Relaxed structures from a DFT study of a vacancy of O in free-standing monolayer BiOCl

They can include metastable forms and reference structures, such as a clean host or a free molecule. Learned potentials proposed many of the starting structures, and made any amorphous part.

A slab (Bi50Cl50O49, charge -1, net moment 1 μB), relaxed in r2SCAN+rVV10:
149
Lattice="19.2536 0 0 0 19.2536 0 0 0 21" pbc="T T F"
Cl 7.717 0.012 7.844
Cl 11.533 0.011 7.844
Cl 3.914 3.965 7.844
Cl 15.341 3.957 7.845
Cl -0.001 7.748 7.846
Cl 3.872 7.737 7.849
Cl -0.001 15.329 7.797
Cl 15.343 15.348 7.826
Cl 3.906 15.354 7.829
Cl 7.724 15.378 7.841
Cl 11.525 15.376 7.84
Cl 3.96 19.182 7.814
Cl 15.292 19.18 7.813
Cl 0.001 3.867 7.899
Cl 7.707 3.868 7.852
Cl 11.549 3.866 7.853
Cl 7.71 7.714 7.857
Cl 11.547 7.711 7.858
Cl 15.386 7.731 7.851
Cl 0 11.549 7.851
Cl 3.856 11.541 7.854
Cl 7.712 11.534 7.852
Cl 11.541 11.532 7.852
Cl 15.397 11.538 7.854
Cl -0.001 19.242 7.856
Bi 5.755 1.918 9.235
Bi 9.629 1.928 9.24
Bi 13.503 1.916 9.236
Bi 1.961 5.817 9.232
Bi 5.781 5.781 9.241
Bi 13.483 5.775 9.243
Bi 17.307 5.804 9.234
Bi 1.927 17.308 9.205
Bi 5.776 17.319 9.22
Bi 9.625 17.327 9.249
Bi 13.472 17.314 9.22
Bi 17.316 17.296 9.204
Bi 1.9 1.936 9.284
Bi 17.358 1.917 9.289
Bi 9.63 5.778 9.263
Bi 5.788 9.638 9.263
Bi 9.629 9.626 9.263
Bi 13.471 9.633 9.264
Bi 17.327 9.646 9.254
Bi 1.928 9.651 9.254
Bi 1.92 13.488 9.252
Bi 5.783 13.479 9.255
Bi 9.626 13.467 9.255
Bi 13.469 13.474 9.255
Bi 17.333 13.484 9.252
O 19.25 17.319 10.409
O 2.026 19.15 10.44
O 17.208 19.13 10.442
O 5.774 -0.001 10.489
O 9.626 0.01 10.505
O 3.846 1.94 10.51
O 7.693 1.93 10.5
O 11.561 1.929 10.5
O 15.409 1.932 10.512
O 9.628 3.849 10.515
O 1.951 3.946 10.5
O 5.774 3.86 10.506
O 13.485 3.856 10.508
O 17.32 3.925 10.5
O 0.003 5.823 10.508
O 3.872 5.813 10.512
O 7.709 5.781 10.527
O 11.549 5.779 10.527
O 15.393 5.803 10.513
O 1.932 7.725 10.523
O 5.782 7.725 10.535
O 9.629 7.701 10.531
O 13.478 7.719 10.535
O 17.325 7.722 10.521
O 3.855 9.637 10.525
O 7.709 9.626 10.531
O 11.548 9.623 10.532
O 15.401 9.634 10.526
O 0.001 9.651 10.514
O 9.627 11.54 10.53
O 13.47 11.548 10.533
O 1.927 11.564 10.522
O 5.784 11.551 10.533
O 17.327 11.563 10.522
O -0.001 13.496 10.507
O 3.858 13.471 10.51
O 7.717 13.463 10.527
O 11.534 13.46 10.527
O 15.394 13.468 10.509
O 1.942 15.408 10.502
O 5.806 15.376 10.511
O 9.626 15.398 10.508
O 13.441 15.37 10.511
O 17.308 15.404 10.503
O 3.901 17.282 10.492
O 7.713 17.331 10.516
O 11.538 17.329 10.516
O 15.342 17.271 10.492
O 13.476 19.248 10.489
Bi 19.241 0.345 11.53
Bi 7.696 0.003 11.763
Bi 11.554 0.001 11.762
Bi 7.7 3.845 11.773
Bi 11.561 3.844 11.773
Bi 15.407 3.845 11.761
Bi 3.862 3.853 11.761
Bi 0.015 3.985 11.75
Bi 3.87 7.727 11.777
Bi 7.707 7.701 11.793
Bi 11.553 7.698 11.793
Bi 15.392 7.72 11.777
Bi 0.002 7.763 11.776
Bi 0 11.611 11.785
Bi 3.853 11.573 11.788
Bi 7.707 11.554 11.796
Bi 11.548 11.552 11.796
Bi 15.402 11.568 11.788
Bi 3.853 15.409 11.779
Bi 7.702 15.403 11.775
Bi 11.548 15.4 11.775
Bi 15.396 15.403 11.78
Bi -0.001 15.528 11.753
Bi 3.84 19.211 11.751
Bi 15.402 19.201 11.754
Cl 1.977 17.281 13.139
Cl 17.271 17.276 13.142
Cl 1.917 1.92 13.159
Cl 5.779 1.938 13.166
Cl 9.626 1.927 13.169
Cl 13.473 1.937 13.167
Cl 17.339 1.911 13.159
Cl 1.845 5.735 13.189
Cl 17.409 5.733 13.184
Cl 5.772 5.777 13.187
Cl 9.628 5.767 13.19
Cl 13.486 5.773 13.185
Cl 1.92 9.638 13.189
Cl 5.772 9.624 13.199
Cl 9.628 9.615 13.203
Cl 13.484 9.62 13.199
Cl 17.335 9.636 13.189
Cl 1.929 13.476 13.17
Cl 5.789 13.464 13.193
Cl 9.625 13.467 13.196
Cl 13.461 13.46 13.194
Cl 17.323 13.473 13.17
Cl 5.791 17.322 13.173
Cl 9.624 17.346 13.176
Cl 13.455 17.315 13.176

A slab (Bi50Cl50O49, charge -1, net moment 1 μB), relaxed in r2SCAN+rVV10:
149
Lattice="19.2536 0 0 0 19.2536 0 0 0 21" pbc="T T F"
Cl 0.033 4.041 7.726
Cl 3.899 3.959 7.835
Cl 19.246 19.133 7.769
Cl 3.919 19.183 7.822
Cl 7.709 3.88 7.863
Cl 11.56 3.882 7.879
Cl 15.39 3.92 7.925
Cl 0.014 7.742 7.899
Cl 3.847 7.725 7.88
Cl 7.704 7.719 7.879
Cl 11.555 7.718 7.887
Cl 15.424 7.711 7.893
Cl 7.698 11.543 7.886
Cl 11.547 11.535 7.891
Cl 15.406 11.541 7.898
Cl -0.002 11.556 7.894
Cl 3.856 11.552 7.885
Cl 0.017 15.361 7.882
Cl 3.858 15.388 7.878
Cl 7.702 15.387 7.873
Cl 11.524 15.367 7.876
Cl 15.374 15.36 7.879
Cl 7.709 19.249 7.861
Cl 11.537 19.236 7.874
Cl 15.327 19.166 7.893
Bi 1.865 1.963 9.138
Bi 5.773 1.924 9.238
Bi 5.764 17.336 9.249
Bi 9.663 1.928 9.26
Bi 13.592 1.912 9.272
Bi 1.932 5.806 9.264
Bi 5.78 5.781 9.258
Bi 9.643 5.778 9.273
Bi 13.502 5.756 9.272
Bi 17.321 5.771 9.281
Bi 5.783 9.64 9.288
Bi 9.63 9.624 9.29
Bi 13.479 9.626 9.3
Bi 17.33 9.636 9.296
Bi 1.931 9.652 9.289
Bi 1.921 13.497 9.29
Bi 5.773 13.487 9.287
Bi 9.622 13.473 9.287
Bi 13.471 13.475 9.297
Bi 17.329 13.486 9.301
Bi 1.898 17.35 9.271
Bi 9.628 17.327 9.269
Bi 13.474 17.324 9.26
Bi 17.287 17.322 9.283
Bi 17.871 1.91 9.402
O 5.774 0.012 10.504
O 9.63 0.011 10.523
O 1.903 0.063 10.477
O 3.86 1.944 10.493
O 7.7 1.933 10.507
O 11.571 1.928 10.528
O 1.888 3.828 10.497
O 9.635 3.85 10.527
O 5.78 3.858 10.511
O 13.491 3.867 10.542
O 3.845 5.779 10.532
O 7.708 5.78 10.535
O 11.554 5.78 10.542
O 15.426 5.776 10.548
O 5.771 7.707 10.55
O 1.929 15.412 10.542
O 5.779 15.41 10.537
O 9.617 15.397 10.538
O 0.011 17.344 10.536
O 3.846 17.343 10.521
O 7.705 17.337 10.532
O 11.532 17.323 10.546
O 15.356 17.28 10.539
O 13.471 19.23 10.527
O 15.358 1.918 10.607
O 17.407 3.876 10.567
O 0.031 5.802 10.576
O 1.933 7.727 10.55
O 9.629 7.703 10.552
O 13.493 7.703 10.564
O 17.342 7.711 10.561
O 3.858 9.636 10.557
O 7.698 9.623 10.553
O 11.555 9.621 10.556
O 15.408 9.625 10.565
O 0.005 9.651 10.557
O 9.62 11.542 10.559
O 13.475 11.545 10.567
O 1.93 11.564 10.563
O 5.778 11.555 10.554
O 17.329 11.559 10.566
O 0.001 13.489 10.558
O 3.855 13.482 10.552
O 7.698 13.474 10.554
O 11.535 13.459 10.556
O 15.397 13.472 10.557
O 13.447 15.375 10.555
O 17.322 15.404 10.563
O 17.271 19.141 10.562
Bi 3.822 0.037 11.747
Bi 7.694 0.01 11.777
Bi 11.553 0.007 11.785
Bi 15.393 0.011 11.793
Bi 19.211 0.091 11.807
Bi 3.857 3.824 11.751
Bi 7.708 3.846 11.779
Bi 11.57 3.837 11.791
Bi 15.42 3.788 11.787
Bi 3.868 7.713 11.799
Bi 7.708 7.693 11.81
Bi 11.56 7.686 11.815
Bi 15.402 7.695 11.81
Bi 0.008 7.756 11.816
Bi 11.547 11.548 11.823
Bi 0.003 11.59 11.827
Bi 3.853 11.573 11.82
Bi 7.701 11.556 11.819
Bi 15.404 11.559 11.828
Bi 3.845 15.435 11.806
Bi 7.695 15.419 11.8
Bi 11.545 15.407 11.811
Bi 15.386 15.412 11.826
Bi -0.002 15.463 11.814
Bi 0.026 3.981 11.87
Cl 1.926 1.92 13.193
Cl 5.767 1.937 13.182
Cl 9.615 1.931 13.188
Cl 13.451 1.946 13.233
Cl 1.881 5.73 13.222
Cl 17.433 5.747 13.241
Cl 5.767 5.76 13.192
Cl 9.621 5.773 13.204
Cl 13.485 5.777 13.209
Cl 1.934 9.633 13.227
Cl 5.771 9.616 13.219
Cl 9.619 9.615 13.219
Cl 13.485 9.613 13.223
Cl 17.34 9.632 13.228
Cl 1.937 13.486 13.215
Cl 5.778 13.483 13.215
Cl 9.611 13.466 13.218
Cl 13.458 13.457 13.227
Cl 17.329 13.465 13.22
Cl 1.971 17.313 13.185
Cl 9.606 17.342 13.199
Cl 13.437 17.295 13.215
Cl 17.306 17.268 13.22
Cl 5.775 17.352 13.18
Cl 17.291 1.897 13.274

A slab (Bi50Cl50O49, charge -1, net moment 1 μB), relaxed in HSE06:
149
Lattice="19.2772 0 0 0 19.2772 0 0 0 21" pbc="T T F"
Cl 0.073 4.061 7.727
Cl 3.91 3.974 7.841
Cl 3.936 19.214 7.825
Cl 19.27 19.187 7.791
Cl 7.716 0 7.867
Cl 7.718 3.884 7.869
Cl 11.57 3.895 7.884
Cl 15.395 3.944 7.927
Cl 3.854 7.739 7.881
Cl 7.714 7.728 7.882
Cl 11.57 7.727 7.889
Cl 15.454 7.714 7.895
Cl 0.02 7.758 7.902
Cl 11.562 11.537 7.888
Cl 15.43 11.549 7.894
Cl 3.861 11.566 7.882
Cl 7.707 11.55 7.883
Cl 19.273 11.572 7.891
Cl 0.024 15.379 7.875
Cl 3.869 15.405 7.875
Cl 7.712 15.405 7.872
Cl 11.525 15.372 7.873
Cl 15.377 15.368 7.873
Cl 15.304 19.16 7.882
Cl 11.535 19.256 7.874
Bi 1.905 1.985 9.173
Bi 5.795 1.926 9.259
Bi 9.679 1.929 9.281
Bi 13.607 1.899 9.29
Bi 13.528 5.748 9.284
Bi 1.947 5.824 9.278
Bi 5.793 5.789 9.277
Bi 9.661 5.781 9.292
Bi 17.342 5.774 9.3
Bi 9.643 9.632 9.302
Bi 13.49 9.634 9.31
Bi 17.35 9.646 9.3
Bi 1.94 9.668 9.297
Bi 5.798 9.657 9.298
Bi 1.923 13.521 9.295
Bi 5.779 13.507 9.297
Bi 9.632 13.488 9.298
Bi 13.48 13.488 9.307
Bi 17.345 13.497 9.306
Bi 9.635 17.344 9.285
Bi 13.481 17.339 9.264
Bi 17.289 17.334 9.295
Bi 1.901 17.373 9.28
Bi 5.769 17.362 9.263
Bi 17.959 1.913 9.414
O 5.781 0.012 10.512
O 9.641 0.011 10.534
O 1.923 0.057 10.479
O 7.709 1.934 10.52
O 11.587 1.927 10.54
O 3.87 1.953 10.509
O 1.911 3.854 10.513
O 5.79 3.867 10.523
O 9.648 3.853 10.538
O 3.859 5.797 10.544
O 7.721 5.789 10.547
O 1.932 15.433 10.54
O 5.789 15.427 10.541
O 9.624 15.41 10.54
O 15.35 17.276 10.536
O 0.012 17.363 10.526
O 3.853 17.361 10.525
O 7.714 17.359 10.541
O 13.477 19.241 10.526
O 15.341 1.907 10.633
O 13.508 3.873 10.551
O 17.452 3.875 10.583
O 0.042 5.823 10.592
O 11.567 5.787 10.553
O 15.456 5.78 10.551
O 5.782 7.723 10.557
O 9.642 7.713 10.56
O 13.516 7.712 10.571
O 17.369 7.722 10.564
O 1.94 7.75 10.559
O 7.708 9.635 10.558
O 11.572 9.629 10.558
O 15.43 9.633 10.567
O 0.005 9.669 10.557
O 3.867 9.653 10.56
O 9.63 11.55 10.564
O 1.934 11.583 10.563
O 5.786 11.571 10.556
O 13.492 11.555 10.568
O 17.349 11.576 10.562
O -0.001 13.508 10.554
O 3.861 13.5 10.55
O 7.707 13.488 10.558
O 11.542 13.465 10.559
O 15.414 13.485 10.555
O 13.448 15.377 10.561
O 17.339 15.425 10.564
O 11.535 17.337 10.557
O 17.257 19.115 10.582
Bi 3.818 0.035 11.749
Bi 7.701 0.006 11.781
Bi 11.561 -0.001 11.785
Bi 19.219 0.088 11.777
Bi 3.869 3.835 11.756
Bi 11.593 3.839 11.796
Bi 15.446 3.77 11.783
Bi 7.722 3.853 11.784
Bi 3.886 7.738 11.794
Bi 7.722 7.705 11.811
Bi 11.577 7.688 11.813
Bi 15.414 7.71 11.801
Bi 0.011 7.801 11.812
Bi 0.003 11.619 11.817
Bi 3.859 11.596 11.811
Bi 7.712 11.571 11.816
Bi 11.558 11.56 11.818
Bi 15.421 11.572 11.818
Bi 7.699 15.435 11.797
Bi 11.554 15.421 11.808
Bi 15.394 15.423 11.822
Bi 3.846 15.458 11.802
Bi 19.268 15.488 11.804
Bi 15.408 19.272 11.793
Bi 0.036 4.058 11.9
Cl 1.917 1.912 13.18
Cl 5.777 1.941 13.195
Cl 9.627 1.931 13.201
Cl 17.309 1.878 13.249
Cl 5.782 5.775 13.209
Cl 9.634 5.783 13.219
Cl 13.503 5.787 13.219
Cl 5.776 9.63 13.23
Cl 9.632 9.625 13.23
Cl 13.513 9.62 13.231
Cl 17.368 9.644 13.235
Cl 1.932 9.653 13.238
Cl 1.936 13.503 13.219
Cl 5.784 13.498 13.224
Cl 9.619 13.471 13.228
Cl 13.473 13.46 13.235
Cl 17.353 13.477 13.223
Cl 1.985 17.318 13.192
Cl 13.439 17.291 13.227
Cl 17.311 17.255 13.239
Cl 5.785 17.363 13.192
Cl 9.614 17.362 13.212
Cl 13.456 1.96 13.253
Cl 1.874 5.73 13.252
Cl 17.494 5.734 13.273

A slab (Bi50Cl50O49, charge -1, net moment 1 μB), relaxed in HSE06:
149
Lattice="19.2772 0 0 0 19.2772 0 0 0 21" pbc="T T F"
Cl 7.729 0.017 7.845
Cl 11.549 0.018 7.846
Cl 3.921 3.987 7.841
Cl 15.358 3.983 7.843
Cl -0.002 7.763 7.847
Cl 3.862 11.548 7.847
Cl 7.726 11.539 7.847
Cl 11.552 11.539 7.847
Cl 15.415 11.548 7.848
Cl -0.001 11.561 7.847
Cl 0 15.331 7.782
Cl 3.93 15.362 7.824
Cl 7.742 15.395 7.837
Cl 11.536 15.395 7.837
Cl 15.347 15.363 7.825
Cl 3.988 19.199 7.807
Cl 15.291 19.203 7.808
Cl 0 3.86 7.917
Cl 7.712 3.875 7.853
Cl 11.566 3.874 7.854
Cl 3.871 7.743 7.85
Cl 7.718 7.718 7.855
Cl 11.561 7.717 7.856
Cl 15.407 7.741 7.851
Cl 0.001 19.266 7.873
Bi 5.763 1.912 9.248
Bi 13.515 1.91 9.249
Bi 1.924 17.327 9.216
Bi 5.782 17.338 9.227
Bi 13.492 17.337 9.228
Bi 17.351 17.325 9.218
Bi 1.906 1.94 9.306
Bi 9.639 1.929 9.255
Bi 17.373 1.937 9.312
Bi 1.964 5.821 9.251
Bi 5.783 5.78 9.251
Bi 9.639 5.782 9.275
Bi 13.496 5.778 9.252
Bi 17.316 5.819 9.252
Bi 5.8 9.648 9.269
Bi 9.639 9.634 9.27
Bi 13.478 9.647 9.27
Bi 1.935 9.662 9.258
Bi 17.343 9.661 9.258
Bi 1.925 13.502 9.256
Bi 5.792 13.496 9.26
Bi 9.638 13.482 9.261
Bi 13.485 13.494 9.26
Bi 17.352 13.501 9.257
Bi 9.638 17.345 9.261
O -0.001 17.3 10.39
O 17.226 19.15 10.442
O 2.049 19.153 10.44
O 9.638 0.013 10.512
O 3.848 1.944 10.518
O 7.699 1.932 10.504
O 11.578 1.931 10.505
O 15.43 1.942 10.52
O 5.775 3.865 10.513
O 9.639 3.851 10.521
O 13.503 3.864 10.515
O 17.339 3.945 10.516
O 1.941 3.95 10.515
O 0 5.849 10.525
O 3.871 5.819 10.518
O 7.717 5.785 10.53
O 11.562 5.784 10.531
O 15.409 5.817 10.52
O 1.936 7.742 10.527
O 5.786 7.734 10.537
O 9.639 7.707 10.534
O 13.492 7.732 10.538
O 17.342 7.741 10.527
O 3.863 9.649 10.524
O 7.719 9.631 10.531
O 11.56 9.631 10.531
O 15.415 9.648 10.525
O 0 9.668 10.512
O 9.639 11.549 10.527
O 1.931 11.58 10.519
O 5.797 11.561 10.531
O 13.481 11.56 10.531
O 17.346 11.58 10.52
O 0 13.514 10.5
O 3.87 13.479 10.505
O 7.733 13.475 10.528
O 11.545 13.474 10.528
O 15.407 13.479 10.506
O 1.956 15.419 10.504
O 5.825 15.386 10.508
O 9.638 15.417 10.506
O 13.452 15.386 10.509
O 17.321 15.419 10.505
O 3.922 17.291 10.499
O 15.354 17.29 10.5
O 7.726 17.353 10.52
O 11.552 17.352 10.52
O 5.78 19.274 10.491
O 13.496 19.274 10.493
Bi 19.274 0.43 11.526
Bi 0 15.554 11.742
Bi 3.845 19.216 11.744
Bi 15.429 19.212 11.747
Bi 7.708 -0.002 11.759
Bi 11.568 -0.002 11.76
Bi 7.706 3.848 11.771
Bi 11.572 3.847 11.772
Bi 15.414 3.85 11.757
Bi 3.865 3.852 11.755
Bi 0.003 4.072 11.796
Bi 3.882 7.745 11.767
Bi 7.715 7.707 11.787
Bi 11.563 7.706 11.787
Bi 15.397 7.743 11.767
Bi 0 7.811 11.771
Bi 0 11.64 11.776
Bi 3.862 11.589 11.777
Bi 7.718 11.567 11.787
Bi 11.559 11.566 11.787
Bi 15.416 11.588 11.777
Bi 3.858 15.424 11.775
Bi 7.711 15.418 11.766
Bi 11.565 15.417 11.766
Bi 15.418 15.421 11.776
Cl 1.891 1.909 13.162
Cl 5.786 1.945 13.175
Cl 9.638 1.929 13.177
Cl 13.49 1.946 13.177
Cl 17.386 1.907 13.165
Cl 1.824 5.733 13.218
Cl 17.454 5.733 13.218
Cl 5.777 5.783 13.195
Cl 9.638 5.771 13.198
Cl 13.499 5.782 13.195
Cl 5.777 9.63 13.205
Cl 9.639 9.621 13.208
Cl 13.5 9.63 13.205
Cl 1.917 9.652 13.196
Cl 17.36 9.652 13.196
Cl 1.938 13.477 13.174
Cl 5.805 13.468 13.198
Cl 9.639 13.476 13.2
Cl 13.473 13.468 13.198
Cl 17.338 13.477 13.174
Cl 2.009 17.264 13.153
Cl 5.805 17.334 13.181
Cl 13.472 17.334 13.182
Cl 17.269 17.264 13.154
Cl 9.639 17.374 13.183

A slab (Bi50Cl50O49, charge -2), relaxed in r2SCAN+rVV10:
149
Lattice="19.2536 0 0 0 19.2536 0 0 0 21" pbc="T T F"
Cl 7.687 0.011 7.829
Cl 11.568 3.837 7.83
Cl 0.07 3.93 7.803
Cl 7.744 3.858 7.82
Cl 15.34 3.893 7.826
Cl 3.994 4.003 7.789
Cl 7.761 7.75 7.799
Cl 11.569 7.699 7.817
Cl 15.406 7.697 7.828
Cl 0.008 7.752 7.804
Cl 3.937 7.797 7.787
Cl 11.542 11.532 7.809
Cl 15.413 11.522 7.824
Cl -0.001 11.553 7.835
Cl 3.842 11.585 7.825
Cl 7.712 11.574 7.81
Cl 15.319 15.311 7.794
Cl 3.846 15.404 7.835
Cl 7.684 15.406 7.819
Cl 11.493 15.356 7.802
Cl 19.244 15.354 7.811
Cl 15.27 19.109 7.806
Cl 3.916 19.201 7.823
Cl 11.513 19.246 7.823
Cl 19.195 19.194 7.831
Bi 9.629 1.924 9.219
Bi 13.54 1.897 9.244
Bi 5.719 1.95 9.238
Bi 13.535 5.732 9.227
Bi 17.384 5.695 9.224
Bi 5.842 5.839 9.209
Bi 9.668 5.778 9.234
Bi 2.044 5.903 9.188
Bi 9.648 9.635 9.232
Bi 13.497 9.59 9.245
Bi 17.351 9.585 9.245
Bi 5.809 9.672 9.241
Bi 13.446 13.433 9.241
Bi 5.757 13.514 9.249
Bi 9.606 13.469 9.232
Bi 17.214 17.204 9.209
Bi 9.587 17.324 9.236
Bi 13.417 17.267 9.218
Bi 1.866 17.415 9.238
Bi 5.717 17.37 9.23
Bi 1.936 9.677 9.253
Bi 17.32 13.431 9.257
Bi 1.905 13.523 9.252
Bi 17.443 1.726 9.418
Bi 1.82 2.127 9.378
O 0.066 5.774 10.432
O 1.89 0.034 10.498
O 5.746 0.028 10.499
O 9.609 0.006 10.49
O 7.692 1.939 10.485
O 11.561 1.911 10.488
O 3.848 1.99 10.547
O 9.644 3.844 10.489
O 13.509 3.823 10.501
O 17.355 3.824 10.495
O 5.812 3.898 10.476
O 2.22 4.14 10.48
O 7.748 5.798 10.507
O 11.569 5.759 10.5
O 15.428 5.75 10.497
O 4.007 5.932 10.494
O 1.974 7.737 10.512
O 9.656 7.708 10.488
O 13.491 7.688 10.499
O 17.355 7.67 10.493
O 5.864 7.789 10.5
O 0.014 9.617 10.509
O 11.561 9.617 10.501
O 15.419 9.61 10.498
O 3.873 9.673 10.491
O 7.743 9.667 10.502
O 13.47 11.522 10.514
O 17.335 11.533 10.511
O 1.92 11.569 10.512
O 5.784 11.58 10.517
O 9.627 11.552 10.503
O 11.512 13.436 10.503
O 15.381 13.43 10.493
O 3.835 13.494 10.504
O 7.693 13.487 10.504
O 19.239 13.486 10.516
O 13.389 15.314 10.503
O 1.899 15.431 10.505
O 5.763 15.416 10.504
O 9.598 15.395 10.49
O 17.28 15.365 10.523
O 15.248 17.172 10.505
O 7.685 17.344 10.502
O 11.506 17.306 10.511
O 19.189 17.328 10.451
O 3.825 17.354 10.502
O 17.041 18.959 10.509
O 13.442 19.206 10.485
O 15.407 1.859 10.559
Bi 19.052 0.113 11.616
Bi 0.2 3.734 11.573
Bi 7.747 3.859 11.743
Bi 11.506 19.244 11.746
Bi 7.657 0.022 11.751
Bi 3.763 0.059 11.763
Bi 11.595 3.828 11.752
Bi 15.486 3.801 11.768
Bi 3.973 3.968 11.787
Bi 0.03 7.639 11.751
Bi 15.449 7.645 11.768
Bi 7.746 7.732 11.761
Bi 11.589 7.679 11.755
Bi 3.912 7.764 11.782
Bi 11.544 11.53 11.772
Bi 15.399 11.51 11.766
Bi 0 11.55 11.781
Bi 3.855 11.593 11.769
Bi 7.712 11.573 11.774
Bi 15.341 15.339 11.79
Bi 7.666 15.425 11.758
Bi 11.509 15.371 11.763
Bi 3.808 15.461 11.776
Bi 19.227 15.461 11.764
Bi 15.279 19.138 11.807
Cl 5.819 1.935 13.187
Cl 9.625 1.927 13.165
Cl 13.429 1.915 13.192
Cl 17.248 1.853 13.192
Cl 1.978 1.982 13.166
Cl 9.658 5.766 13.176
Cl 13.482 5.769 13.169
Cl 17.288 5.833 13.166
Cl 2.065 5.905 13.189
Cl 5.864 5.856 13.205
Cl 9.647 9.635 13.194
Cl 13.482 9.607 13.184
Cl 17.341 9.607 13.168
Cl 1.931 9.663 13.177
Cl 5.822 9.682 13.202
Cl 13.43 13.417 13.203
Cl 17.322 13.433 13.181
Cl 1.913 13.49 13.174
Cl 5.771 13.494 13.187
Cl 9.606 13.466 13.195
Cl 13.384 17.244 13.213
Cl 17.179 17.186 13.208
Cl 1.972 17.265 13.177
Cl 5.772 17.335 13.169
Cl 9.593 17.338 13.178

A slab (Bi50Cl50O49, charge -2), relaxed in HSE06:
149
Lattice="19.2772 0 0 0 19.2772 0 0 0 21" pbc="T T F"
Cl 7.698 0.013 7.823
Cl 11.581 3.843 7.827
Cl 0.087 3.937 7.808
Cl 7.761 3.867 7.814
Cl 15.346 3.905 7.823
Cl 4.01 4.026 7.782
Cl 11.585 7.707 7.81
Cl 15.423 7.706 7.825
Cl 0.011 7.764 7.798
Cl 3.943 7.807 7.781
Cl 7.774 7.762 7.791
Cl 11.555 11.546 7.801
Cl 15.434 11.533 7.817
Cl 3.841 11.605 7.815
Cl 7.722 11.59 7.799
Cl 19.275 11.569 7.828
Cl 15.335 15.333 7.792
Cl 3.851 15.425 7.827
Cl 7.692 15.427 7.809
Cl 11.505 15.376 7.796
Cl 19.26 15.374 7.806
Cl 15.277 19.122 7.806
Cl 3.931 19.218 7.814
Cl 19.207 19.23 7.845
Cl 11.52 19.27 7.82
Bi 9.64 1.928 9.227
Bi 5.729 1.957 9.248
Bi 13.557 5.736 9.235
Bi 17.408 5.699 9.238
Bi 5.853 5.849 9.214
Bi 9.685 5.789 9.241
Bi 2.053 5.919 9.194
Bi 9.662 9.649 9.235
Bi 5.818 9.688 9.245
Bi 13.459 13.449 9.25
Bi 9.615 13.486 9.236
Bi 17.225 17.221 9.221
Bi 9.592 17.346 9.243
Bi 13.427 17.287 9.228
Bi 1.862 17.445 9.249
Bi 5.717 17.397 9.231
Bi 13.555 1.897 9.259
Bi 13.515 9.599 9.252
Bi 17.371 9.594 9.254
Bi 1.939 9.698 9.258
Bi 17.338 13.442 9.264
Bi 1.905 13.545 9.256
Bi 5.761 13.537 9.251
Bi 17.462 1.721 9.44
Bi 1.826 2.141 9.384
O 0.069 5.785 10.433
O 1.894 0.034 10.499
O 5.753 0.03 10.494
O 9.618 0.009 10.49
O 7.7 1.944 10.487
O 11.574 1.914 10.492
O 3.857 1.994 10.548
O 9.656 3.849 10.49
O 13.525 3.828 10.504
O 17.374 3.832 10.501
O 5.819 3.908 10.477
O 2.231 4.152 10.48
O 7.761 5.808 10.506
O 11.582 5.767 10.502
O 15.447 5.758 10.501
O 4.019 5.949 10.493
O 1.978 7.75 10.51
O 9.668 7.721 10.486
O 13.507 7.699 10.5
O 17.377 7.679 10.496
O 5.876 7.807 10.496
O 0.014 9.63 10.508
O 11.575 9.63 10.499
O 15.439 9.622 10.497
O 3.878 9.691 10.487
O 7.754 9.683 10.497
O 13.485 11.536 10.513
O 17.356 11.548 10.509
O 1.919 11.586 10.508
O 5.791 11.597 10.511
O 9.638 11.567 10.499
O 15.397 13.444 10.493
O 3.838 13.511 10.498
O 7.7 13.504 10.499
O 11.522 13.451 10.501
O 19.262 13.504 10.513
O 13.398 15.328 10.503
O 5.769 15.436 10.499
O 9.607 15.414 10.487
O 17.298 15.384 10.523
O 1.898 15.453 10.504
O 15.257 17.185 10.508
O 11.514 17.328 10.513
O 19.21 17.349 10.453
O 3.828 17.378 10.5
O 7.694 17.367 10.501
O 17.053 18.975 10.52
O 13.456 19.228 10.491
O 15.422 1.861 10.568
Bi 19.064 0.106 11.614
Bi 0.211 3.745 11.561
Bi 7.66 0.023 11.743
Bi 11.611 3.834 11.746
Bi 7.764 3.867 11.736
Bi 0.033 7.655 11.741
Bi 7.757 7.747 11.748
Bi 11.606 7.69 11.746
Bi 7.669 15.446 11.746
Bi 11.509 19.267 11.741
Bi 3.761 0.066 11.751
Bi 15.508 3.803 11.764
Bi 3.986 3.983 11.78
Bi 15.47 7.65 11.765
Bi 3.919 7.781 11.772
Bi 11.556 11.544 11.763
Bi 15.416 11.521 11.758
Bi 0 11.566 11.773
Bi 3.861 11.614 11.755
Bi 7.72 11.591 11.761
Bi 11.517 15.388 11.753
Bi 15.356 15.353 11.785
Bi 3.809 15.487 11.766
Bi 19.249 15.477 11.751
Bi 15.288 19.156 11.807
Cl 17.265 1.836 13.194
Cl 5.831 1.945 13.194
Cl 9.634 1.931 13.171
Cl 13.438 1.916 13.202
Cl 1.971 1.995 13.156
Cl 9.672 5.772 13.182
Cl 13.499 5.78 13.175
Cl 2.082 5.926 13.194
Cl 5.87 5.868 13.207
Cl 17.297 5.853 13.176
Cl 9.658 9.65 13.197
Cl 13.499 9.619 13.189
Cl 17.364 9.62 13.172
Cl 1.934 9.682 13.18
Cl 5.828 9.7 13.203
Cl 13.443 13.429 13.208
Cl 17.339 13.44 13.187
Cl 1.915 13.507 13.176
Cl 5.777 13.512 13.188
Cl 9.614 13.482 13.198
Cl 17.179 17.192 13.219
Cl 1.985 17.274 13.184
Cl 13.396 17.261 13.218
Cl 5.78 17.353 13.172
Cl 9.599 17.363 13.183
